Relaxed crystal structures

AgAl (P-6m2), relaxed in r2SCAN:
{"group": "P-6m2", "cell": {"a": 2.926, "c": 4.428}, "sites": [["Ag", "1a", 0, 0, 0], ["Al", "1d", "1/3", "2/3", 0.5]]}

PdAg (P4/nmm), relaxed in r2SCAN:
{"group": "P4/nmm", "origin": 2, "cell": {"a": 2.823, "c": 8.028}, "sites": [["Pd", "2c", 0.25, 0.25, 0.1198], ["Ag", "2c", 0.25, 0.25, 0.6314]]}
